Relaxed structures from a DFT study of a Si vacancy near the interface of Si3N4 on Si(001)

They can include metastable forms and reference structures, such as a clean host or a free molecule. Learned potentials proposed many of the starting structures, and made any amorphous part.

A periodic cell (H18N72Si162, charge -1, net moment 1 μB), relaxed in r2SCAN:
252
Lattice="11.5491 0 0 0 11.5491 0 0.5542 0.4135 28.1478" pbc="T T T"
N 7.007 3.589 0.021
N 6.686 10.725 0.213
N 0.045 4.69 0.35
N 4.174 0.1 0.546
H 0.493 5.567 0.589
Si 6.846 9.094 0.587
Si 9.787 0.416 0.737
N 4.202 3.94 0.685
Si 9.781 8.417 0.948
Si 9.973 4.523 1.034
Si 2.548 11.258 1.084
H 2.232 6.563 1.157
Si 5.882 3.924 1.274
Si 5.66 11.488 1.432
Si 1.623 1.887 1.533
Si 5.17 7.948 1.458
Si 3.139 3.475 2.018
Si 9.864 2.36 2.203
Si 9.835 6.422 2.368
Si 9.67 10.204 2.448
Si 6.001 6.009 2.493
Si 6.081 2.015 2.588
Si 2.218 7.024 2.576
Si 2.161 9.489 2.669
Si 5.755 9.736 2.936
Si 0.24 2.253 3.542
Si 0.238 6.313 3.72
Si 8.061 2.213 3.763
Si 7.949 6.165 3.79
Si 0.116 10 3.792
Si 4.162 2.351 3.874
Si 4.062 6.137 3.861
Si 7.862 9.953 3.956
Si 3.87 9.923 4.216
Si 0.298 4.225 4.937
Si 0.187 0.407 5.094
Si 7.984 4.184 5.103
Si 7.927 0.361 5.243
Si 0.135 8.096 5.226
Si 3.938 0.431 5.281
Si 4.098 4.232 5.265
Si 7.907 8.005 5.26
Si 4.047 7.946 5.404
Si 9.934 4.172 6.426
Si 2.102 4.17 6.5
Si 6.065 4.22 6.542
Si 9.862 0.325 6.574
Si 2.022 0.36 6.603
Si 5.952 0.378 6.564
Si 2.053 7.987 6.616
Si 9.814 8.001 6.623
Si 6.01 8.006 6.654
Si 2.064 2.286 7.934
Si 5.982 2.297 7.923
Si 9.86 2.289 7.881
Si 2.076 6.049 7.932
Si 9.857 6.035 7.914
Si 2.092 9.926 7.936
Si 5.974 9.962 7.938
Si 6.017 6.076 7.978
Si 9.833 9.929 7.963
Si 4.025 2.261 9.259
Si 7.928 2.272 9.264
Si 11.723 2.26 9.325
Si 0.194 6.029 9.326
Si 7.936 6.045 9.311
Si 4.03 6.052 9.267
Si 0.202 9.87 9.34
Si 4.033 9.895 9.283
Si 7.889 9.908 9.318
Si 4.032 0.294 10.579
Si 7.908 0.32 10.598
Si 11.74 0.286 10.621
Si 4.014 4.16 10.663
Si 7.897 4.156 10.704
Si 11.74 4.153 10.733
Si 4.027 7.945 10.671
Si 7.894 7.942 10.7
Si 11.75 7.919 10.724
Si 5.961 0.309 11.915
Si 9.816 0.212 11.961
Si 2.125 0.283 11.955
Si 5.927 4.15 12.031
Si 2.132 4.146 12.09
Si 9.815 4.137 12.08
Si 2.136 7.903 12.105
Si 5.936 7.903 12.069
Si 9.812 7.872 12.083
Si 9.821 2.13 13.276
Si 5.889 2.195 13.318
Si 9.807 9.83 13.345
Si 2.088 9.918 13.32
Si 5.987 9.935 13.259
Si 2.158 2.169 13.356
Si 5.894 5.976 13.542
Si 2.154 5.991 13.591
Si 9.809 5.985 13.573
Si 7.861 2.067 14.533
Si 11.742 2.06 14.602
Si 4.059 10.047 14.57
Si 7.867 9.776 14.667
Si 11.722 9.814 14.705
Si 4.032 2.226 14.799
Si 7.818 5.882 14.91
Si 11.771 5.956 14.974
Si 4.038 5.96 15.107
Si 7.853 11.75 15.916
Si 4.129 8.239 15.978
Si 11.653 11.747 16.023
Si 4.014 0.295 16.123
Si 7.866 3.776 16.093
Si 11.723 3.818 16.108
Si 7.768 7.895 16.142
Si 11.85 8 16.234
Si 3.998 3.825 16.583
H 9.619 9.793 17.138
Si 9.687 0.679 17.287
Si 9.8 3.16 17.286
Si 9.748 8.303 17.293
Si 2.369 8.659 17.413
Si 6.028 11.708 17.379
Si 2 11.771 17.411
Si 5.903 8.53 17.486
Si 6.163 3.229 17.659
Si 1.811 3.299 17.744
N 6.081 10.142 18.177
N 2.119 10.225 18.269
N 6.263 1.551 18.447
N 1.638 1.623 18.489
N 2.777 7.405 18.565
N 5.641 7.379 18.769
N 9.809 3.97 18.887
H 6.407 6.723 18.899
H 11.593 7.152 18.894
H 6.813 10.111 18.899
N 6.643 4.318 18.976
N 1.339 4.493 18.961
N 11.139 9.845 19.43
Si 9.933 11.111 19.398
N 4.019 5.061 19.47
Si 4.179 6.796 19.451
Si 1.357 7.292 19.553
Si 9.83 8.665 19.606
Si 8.223 4.02 19.681
Si 11.335 4.206 19.781
Si 1.248 10.105 19.802
Si 0.793 1.329 20.058
N 8.758 10.024 20.114
N 10.68 0.828 20.215
Si 6.402 1.648 20.215
Si 5.37 4.271 20.236
Si 2.471 4.843 20.298
H 10.057 1.603 20.417
N 7.825 2.558 20.601
N 1.632 8.689 20.574
N 5.1 2.667 20.72
N 0.517 2.883 20.673
N 1.734 6.284 20.827
H 4.005 10.216 20.837
N 1.592 11.49 20.805
N 9.299 7.692 20.957
H 6.134 8.628 20.975
N 8.386 4.979 21.1
N 4.149 7.103 21.235
N 10.947 5.012 21.291
N 5.973 0.501 21.477
Si 2.569 7.661 21.558
Si 8.348 9.142 21.585
N 5.76 5.048 21.732
H 6.49 5.747 21.703
Si 9.583 6.09 21.688
N 6.621 9.16 21.694
N 3.067 4.314 21.855
N 3.985 10.317 21.854
Si 8.307 3.509 21.994
Si 11.252 3.43 22.064
Si 4.879 1.729 22.163
Si 2.651 11.386 22.23
Si 4.255 5.626 22.305
Si 5.697 10.505 22.271
N 3.165 1.494 22.372
N 9.793 2.689 22.36
H 11.598 8.622 22.542
H 10.947 11.493 22.713
Si 2.495 3.023 22.868
N 11.292 7.826 23.092
N 0.811 2.983 23.242
N 2.397 7.917 23.155
N 8.955 9.434 23.207
N 9.225 6.343 23.4
N 8.001 3.698 23.701
N 10.839 11.419 23.724
N 8.213 0.853 23.815
N 5.444 1.958 23.814
Si 9.783 7.979 23.849
N 2.062 10.682 23.759
Si 9.111 2.309 23.881
N 4.181 5.782 24.028
Si 1.093 7.292 23.994
N 6.041 10.748 23.968
Si 9.189 10.972 24.147
N 1.338 5.665 24.285
H 4.426 7.796 24.276
Si 2.669 9.122 24.328
Si 6.588 0.792 24.429
N 3.067 3.384 24.421
Si 8.377 5.222 24.469
N 4.313 8.728 24.665
Si 0.725 11.364 24.687
H 0.585 5.19 24.781
Si 11.982 2.606 24.857
Si 2.802 5.024 24.899
N 6.994 6.089 24.911
N 10.27 2.415 25.061
Si 4.458 2.651 25.101
Si 5.47 5.443 25.118
Si 5.642 9.616 25.244
N 1.39 8.337 25.348
N 1.285 1.279 25.407
N 10.031 8.286 25.567
N 8.754 10.735 25.81
N 5.227 3.947 25.91
N 11.979 3.873 26.017
N 9.2 4.845 25.962
N 7.004 8.658 25.969
N 11.744 10.592 26.073
N 6.604 0.943 26.177
Si 11.597 8.911 26.233
N 3.912 1.518 26.268
Si 10.302 3.605 26.262
Si 8.681 9.115 26.316
Si 6.737 7.004 26.409
N 4.88 10.425 26.519
N 5.184 6.351 26.64
N 2.829 4.979 26.677
Si 2.283 1.346 26.807
Si 5.082 0.482 26.972
Si 8.06 11.887 26.989
H 4.282 9.83 27.076
Si 4.474 4.888 27.227
Si 1.454 4.173 27.349
Si 8.716 5.141 27.626
N 7.851 6.593 27.611
H 10.151 3.257 27.669
N 9.187 1.266 27.753
Si 12.022 10.888 27.75
N 2.149 11.437 27.775
N 1.791 2.584 27.957
N 11.656 9.117 28
H 7.854 3.023 28.112
H 8.304 7.356 28.094
N 8.905 9.018 28.052

A periodic cell (H18N72Si162, charge -2), relaxed in r2SCAN:
252
Lattice="11.5491 0 0 0 11.5491 0 0.5542 0.4135 28.1478" pbc="T T T"
N 6.999 3.582 0.018
N 6.687 10.723 0.22
N 0.023 4.715 0.319
N 4.175 0.097 0.542
Si 6.856 9.096 0.617
Si 9.791 0.42 0.746
N 4.191 3.967 0.66
H 0.519 5.526 0.669
Si 9.967 4.522 1.031
Si 9.782 8.415 0.955
H 2.214 6.593 1.141
Si 2.539 11.299 1.105
Si 5.845 3.905 1.255
Si 5.655 11.492 1.437
Si 5.18 7.937 1.472
Si 1.74 1.96 1.569
Si 3.056 3.764 2.066
Si 9.872 2.361 2.214
Si 9.823 6.415 2.373
Si 5.975 5.977 2.501
Si 9.669 10.204 2.455
Si 6.031 2.017 2.597
Si 2.212 7.038 2.566
Si 2.155 9.508 2.663
Si 5.739 9.736 2.942
Si 0.268 2.253 3.536
Si 8.034 2.215 3.75
Si 0.234 6.315 3.717
Si 4.052 2.339 3.808
Si 4.005 6.064 3.829
Si 7.928 6.156 3.793
Si 0.118 10.011 3.801
Si 7.851 9.954 3.955
Si 3.858 9.914 4.231
Si 0.302 4.222 4.931
Si 0.182 0.418 5.098
Si 7.977 4.175 5.107
Si 7.918 0.366 5.239
Si 0.136 8.099 5.222
Si 3.936 0.44 5.264
Si 4.098 4.187 5.259
Si 7.897 8.003 5.257
Si 4.044 7.907 5.376
Si 9.935 4.17 6.42
Si 2.106 4.165 6.5
Si 6.055 4.206 6.545
Si 9.855 0.326 6.571
Si 2.026 0.357 6.598
Si 5.942 0.372 6.56
Si 2.06 7.985 6.607
Si 5.995 8.001 6.646
Si 9.81 8 6.616
Si 2.06 2.282 7.931
Si 5.984 2.287 7.926
Si 9.857 2.289 7.88
Si 2.074 6.047 7.926
Si 9.853 6.033 7.908
Si 2.089 9.922 7.929
Si 5.972 9.956 7.932
Si 6.014 6.07 7.971
Si 9.826 9.928 7.958
Si 4.022 2.257 9.257
Si 7.927 2.266 9.265
Si 11.721 2.255 9.323
Si 0.192 6.028 9.32
Si 4.028 6.05 9.261
Si 7.932 6.043 9.306
Si 0.199 9.868 9.334
Si 4.03 9.891 9.278
Si 7.885 9.904 9.316
Si 4.031 0.29 10.576
Si 7.91 0.315 10.598
Si 11.737 0.282 10.62
Si 4.013 4.157 10.659
Si 7.895 4.154 10.701
Si 11.738 4.152 10.729
Si 4.026 7.942 10.667
Si 7.893 7.939 10.698
Si 11.747 7.918 10.719
Si 5.961 0.307 11.912
Si 9.816 0.208 11.962
Si 2.124 0.28 11.952
Si 5.925 4.149 12.028
Si 2.13 4.145 12.086
Si 9.814 4.135 12.078
Si 2.135 7.901 12.101
Si 5.935 7.901 12.067
Si 9.811 7.87 12.082
Si 9.82 2.128 13.274
Si 5.889 2.193 13.315
Si 9.808 9.826 13.345
Si 2.088 9.915 13.318
Si 5.988 9.933 13.258
Si 2.157 2.167 13.353
Si 5.893 5.974 13.54
Si 2.153 5.99 13.588
Si 9.809 5.983 13.572
Si 7.861 2.065 14.532
Si 11.741 2.058 14.601
Si 4.059 10.045 14.568
Si 7.867 9.775 14.666
Si 11.722 9.812 14.705
Si 4.032 2.225 14.797
Si 7.818 5.881 14.909
Si 11.771 5.954 14.973
Si 4.037 5.959 15.104
Si 7.853 11.749 15.915
Si 4.128 8.238 15.976
Si 11.653 11.745 16.022
Si 4.014 0.295 16.121
Si 7.867 3.775 16.092
Si 11.723 3.816 16.108
Si 7.769 7.894 16.142
Si 11.85 7.998 16.234
Si 3.998 3.823 16.581
H 9.618 9.792 17.14
Si 9.687 0.677 17.288
Si 9.8 3.159 17.286
Si 9.748 8.301 17.295
Si 2.369 8.658 17.411
Si 6.028 11.708 17.378
Si 2 11.771 17.41
Si 5.903 8.529 17.484
Si 6.165 3.228 17.658
Si 1.811 3.297 17.743
N 6.08 10.141 18.177
N 2.12 10.225 18.268
N 6.266 1.55 18.447
N 1.64 1.622 18.489
N 2.778 7.404 18.563
N 5.641 7.379 18.768
N 9.811 3.969 18.887
H 6.409 6.727 18.902
H 11.595 7.151 18.892
H 6.811 10.11 18.899
N 6.645 4.317 18.976
N 1.339 4.491 18.961
N 11.14 9.845 19.429
Si 9.934 11.11 19.398
N 4.02 5.06 19.467
Si 4.179 6.796 19.45
Si 1.359 7.292 19.552
Si 9.831 8.664 19.608
Si 8.225 4.02 19.683
Si 11.336 4.204 19.784
Si 1.249 10.105 19.803
Si 0.796 1.328 20.059
N 8.76 10.024 20.116
N 10.682 0.827 20.214
Si 6.404 1.647 20.215
Si 5.371 4.27 20.234
Si 2.472 4.843 20.297
H 10.061 1.599 20.429
N 7.828 2.557 20.6
N 1.633 8.688 20.571
N 5.102 2.666 20.718
N 0.519 2.881 20.673
N 1.735 6.283 20.825
H 4.01 10.227 20.835
N 1.595 11.489 20.806
N 9.299 7.691 20.958
H 6.138 8.632 20.974
N 8.39 4.978 21.102
N 4.147 7.104 21.231
N 10.95 5.01 21.292
N 5.976 0.501 21.474
Si 2.569 7.662 21.559
Si 8.351 9.143 21.591
N 5.76 5.049 21.727
H 6.495 5.744 21.705
Si 9.587 6.089 21.693
N 6.624 9.162 21.695
N 3.068 4.312 21.849
N 3.988 10.319 21.852
Si 8.314 3.505 21.996
Si 11.256 3.427 22.068
Si 4.884 1.729 22.166
Si 2.655 11.387 22.235
Si 4.255 5.627 22.301
Si 5.7 10.507 22.276
N 3.168 1.495 22.369
N 9.798 2.684 22.358
H 11.6 8.641 22.564
H 10.954 11.491 22.724
Si 2.499 3.024 22.87
N 11.293 7.83 23.091
N 0.816 2.98 23.244
N 2.394 7.922 23.154
N 8.961 9.435 23.209
N 9.234 6.341 23.403
N 8.009 3.696 23.7
N 10.846 11.418 23.734
N 8.219 0.852 23.817
N 5.45 1.959 23.812
N 2.065 10.686 23.761
Si 9.118 2.307 23.885
Si 9.787 7.98 23.857
N 4.179 5.788 24.017
Si 1.093 7.295 23.997
N 6.044 10.751 23.969
Si 9.195 10.973 24.157
N 1.336 5.666 24.277
H 4.428 7.798 24.27
Si 2.671 9.124 24.332
Si 6.593 0.794 24.436
N 3.072 3.389 24.417
Si 8.381 5.219 24.474
N 4.317 8.733 24.653
Si 0.732 11.371 24.701
H 0.589 5.194 24.788
Si 11.992 2.611 24.865
Si 2.803 5.03 24.898
N 6.998 6.09 24.895
N 10.279 2.421 25.06
Si 4.463 2.655 25.102
Si 5.471 5.45 25.106
Si 5.646 9.615 25.245
N 1.391 8.341 25.349
N 1.294 1.285 25.417
N 10.036 8.29 25.57
N 8.755 10.734 25.814
N 5.231 3.957 25.895
N 11.987 3.874 26.024
N 9.2 4.841 25.964
N 7.009 8.657 25.953
N 11.752 10.596 26.082
N 6.608 0.942 26.18
Si 11.601 8.916 26.244
N 3.919 1.516 26.259
Si 10.308 3.607 26.269
Si 8.681 9.114 26.325
Si 6.738 7.008 26.395
N 4.881 10.424 26.516
N 5.181 6.366 26.611
N 2.832 5 26.663
Si 2.292 1.363 26.826
Si 5.083 0.481 26.977
Si 8.062 11.886 27
H 4.318 9.822 27.103
Si 4.478 4.901 27.219
Si 1.468 4.186 27.356
Si 8.707 5.135 27.632
N 7.85 6.592 27.595
H 10.156 3.252 27.672
N 9.194 1.263 27.753
Si 12.03 10.899 27.763
N 2.15 11.454 27.787
N 1.842 2.611 27.973
N 11.657 9.122 28.006
H 7.856 3.019 28.121
H 8.278 7.349 28.109
N 8.905 9.018 28.056

A periodic cell (H18N72Si162, charge +2), relaxed in HSE06:
252
Lattice="11.5491 0 0 0 11.5491 0 0.5542 0.4135 28.1478" pbc="T T T"
H 7.361 2.593 0.047
N 7.046 3.567 0.113
N 6.416 10.739 0.055
N 4.165 3.748 0.443
N 0.141 4.653 0.359
N 4.049 0.597 0.499
Si 3.135 2.39 0.714
Si 9.749 0.418 0.77
H 0.628 5.438 0.773
H 2.289 6.712 0.92
Si 9.658 8.518 0.924
Si 10.055 4.475 1.008
Si 5.767 3.843 1.226
Si 2.468 11.336 1.164
Si 5.616 0.02 1.382
Si 5.259 7.897 1.57
Si 2.984 7.393 2.048
Si 9.921 2.336 2.214
Si 9.791 6.411 2.278
Si 5.972 5.882 2.492
Si 9.646 10.219 2.475
Si 6.014 1.996 2.623
Si 2.227 1.689 2.669
Si 2.202 9.544 2.664
Si 5.696 9.797 2.896
Si 0.181 2.2 3.729
Si 8.052 2.164 3.762
Si 4.019 6.086 3.828
Si 7.937 6.066 3.787
Si 0.107 9.961 3.768
Si 7.819 9.929 3.926
Si 4.101 1.988 4.017
Si 11.333 6.193 4.019
Si 3.881 9.875 4.269
Si 0.18 4.128 5.113
Si 3.94 4.084 5.137
Si 7.921 4.105 5.119
Si 0.183 0.304 5.193
Si 7.861 7.951 5.21
Si 0.173 8.092 5.245
Si 7.905 0.303 5.26
Si 4.032 7.856 5.389
Si 4.027 0.25 5.537
Si 5.939 4.122 6.468
Si 9.798 4.107 6.538
Si 9.829 0.239 6.611
Si 2.059 4.113 6.554
Si 2.069 7.919 6.65
Si 5.991 7.924 6.649
Si 9.76 7.94 6.605
Si 2.019 0.271 6.698
Si 6.03 0.255 6.715
Si 5.951 2.246 7.945
Si 9.816 2.198 7.936
Si 5.963 5.976 7.941
Si 9.809 6.001 7.947
Si 2.037 2.225 7.982
Si 2.054 5.993 7.969
Si 2.079 9.841 7.997
Si 5.996 9.834 8.012
Si 9.81 9.851 7.991
Si 4.004 2.211 9.291
Si 7.885 2.228 9.3
Si 4.014 6.002 9.286
Si 7.873 5.982 9.313
Si 11.71 5.983 9.344
Si 4.03 9.822 9.322
Si 11.691 2.208 9.358
Si 7.89 9.805 9.379
Si 11.727 9.794 9.371
Si 4.016 0.239 10.595
Si 11.719 0.227 10.632
Si 7.883 0.259 10.608
Si 3.997 4.115 10.684
Si 7.879 4.112 10.727
Si 4.014 7.886 10.703
Si 7.867 7.857 10.741
Si 11.714 4.11 10.751
Si 11.727 7.86 10.757
Si 5.942 0.264 11.928
Si 2.105 0.24 11.961
Si 5.909 4.118 12.049
Si 9.795 11.721 11.965
Si 2.111 4.114 12.1
Si 9.796 4.108 12.098
Si 9.791 7.811 12.108
Si 2.119 7.857 12.127
Si 5.915 7.856 12.105
Si 9.808 2.095 13.273
Si 5.877 2.158 13.321
Si 9.787 9.791 13.343
Si 2.07 9.883 13.326
Si 5.972 9.899 13.274
Si 2.143 2.133 13.355
Si 5.877 5.938 13.566
Si 9.799 5.947 13.599
Si 2.139 5.955 13.607
Si 7.852 2.041 14.528
Si 11.726 2.039 14.597
Si 4.04 10.032 14.571
Si 7.858 9.753 14.672
Si 11.7 9.792 14.703
Si 4.018 2.204 14.794
Si 7.808 5.86 14.923
Si 11.759 5.937 14.988
Si 4.021 5.932 15.12
Si 7.849 11.732 15.912
Si 4.114 8.224 15.97
Si 11.64 11.732 16.015
Si 4.006 0.284 16.124
Si 7.864 3.753 16.081
Si 11.714 3.8 16.101
Si 7.764 7.881 16.143
Si 11.836 7.99 16.237
Si 3.99 3.806 16.575
H 9.613 9.81 17.125
Si 9.682 0.676 17.277
Si 9.793 3.146 17.28
Si 9.739 8.317 17.293
Si 2.352 8.672 17.396
Si 6.027 11.698 17.37
Si 1.985 11.777 17.399
Si 5.895 8.531 17.465
Si 6.167 3.211 17.639
Si 1.803 3.296 17.73
N 6.077 10.134 18.162
N 2.102 10.233 18.254
N 6.285 1.545 18.433
N 1.62 1.63 18.473
N 2.761 7.424 18.551
N 5.634 7.376 18.739
H 6.376 6.688 18.827
N 9.802 3.969 18.877
N 6.644 4.317 18.945
N 1.332 4.502 18.942
H 11.578 7.182 18.882
H 6.809 10.099 18.88
N 4.011 5.081 19.437
Si 4.167 6.815 19.411
N 11.131 9.863 19.432
Si 9.931 11.13 19.39
Si 1.347 7.316 19.537
Si 9.825 8.69 19.602
Si 8.219 4.038 19.667
Si 11.329 4.22 19.756
Si 1.24 10.123 19.783
Si 0.782 1.349 20.036
N 8.755 10.048 20.114
N 10.673 0.846 20.215
Si 6.409 1.668 20.188
Si 5.362 4.278 20.184
Si 2.466 4.871 20.262
H 10.053 1.626 20.398
N 7.809 2.597 20.615
N 1.625 8.71 20.563
N 5.083 2.673 20.661
N 0.513 2.903 20.664
N 1.732 6.306 20.811
N 1.589 11.513 20.787
H 3.981 10.178 20.867
N 9.296 7.73 20.972
H 6.109 8.621 21.044
N 8.381 5.019 21.083
N 4.148 7.136 21.196
N 10.944 5.041 21.263
N 5.969 0.525 21.464
Si 2.567 7.681 21.529
H 6.516 5.735 21.619
Si 8.338 9.175 21.57
N 5.768 5.058 21.677
Si 9.586 6.118 21.665
N 6.614 9.194 21.716
N 3.079 4.351 21.821
N 3.976 10.349 21.872
Si 11.247 3.471 22.041
Si 8.295 3.561 21.988
Si 4.866 1.759 22.099
Si 4.275 5.668 22.227
Si 2.641 11.431 22.197
Si 5.684 10.541 22.259
N 3.159 1.534 22.362
N 9.786 2.748 22.362
H 11.603 8.654 22.468
H 10.943 11.564 22.707
Si 2.49 3.074 22.825
N 11.296 7.897 23.066
N 2.403 7.961 23.135
N 0.811 3.044 23.23
N 8.937 9.481 23.214
N 9.259 6.382 23.396
N 5.481 2.03 23.721
N 8.014 3.767 23.714
N 2.047 10.742 23.739
N 10.835 11.479 23.716
N 8.224 0.902 23.798
Si 9.787 8.032 23.804
Si 9.12 2.369 23.876
N 4.222 5.883 23.957
Si 1.084 7.339 23.955
N 6.01 10.796 23.995
Si 9.193 11.025 24.118
N 1.338 5.711 24.224
Si 2.622 9.181 24.286
Si 6.592 0.86 24.357
N 3.075 3.46 24.378
H 4.38 7.872 24.379
Si 8.42 5.282 24.472
H 0.604 5.224 24.726
N 4.248 8.814 24.743
Si 0.725 11.423 24.658
Si 11.997 2.668 24.839
Si 2.836 5.123 24.798
N 7.059 6.226 24.923
Si 4.491 2.716 24.976
Si 5.515 5.547 25.031
N 10.286 2.47 25.06
N 1.37 8.382 25.321
Si 5.538 9.739 25.291
N 1.286 1.334 25.399
N 10.038 8.335 25.545
N 5.255 4.027 25.78
N 8.775 10.804 25.808
N 9.203 4.878 25.995
N 6.626 1.025 26.107
N 3.978 1.469 26.057
N 12.005 3.888 26.059
N 11.787 10.648 26.059
Si 11.601 8.97 26.212
Si 10.32 3.641 26.272
N 6.95 8.806 26.272
Si 8.783 9.203 26.33
Si 6.787 7.014 26.458
N 2.858 5.195 26.556
N 5.232 6.405 26.617
Si 2.381 1.413 26.697
N 4.845 10.477 26.675
H 3.899 10.154 26.83
Si 5.142 0.59 26.912
Si 8.02 11.938 26.969
Si 4.486 4.943 27.075
Si 1.581 4.282 27.262
H 10.126 3.181 27.648
N 2.369 2.804 27.735
Si 8.728 5.124 27.665
N 7.869 6.592 27.685
Si 11.968 10.985 27.73
N 2.085 11.622 27.846
N 9.056 1.254 27.895
N 11.54 9.215 27.978
H 8.364 7.366 28.11
N 8.758 9.091 28.061
Si 7.007 9.438 28.099
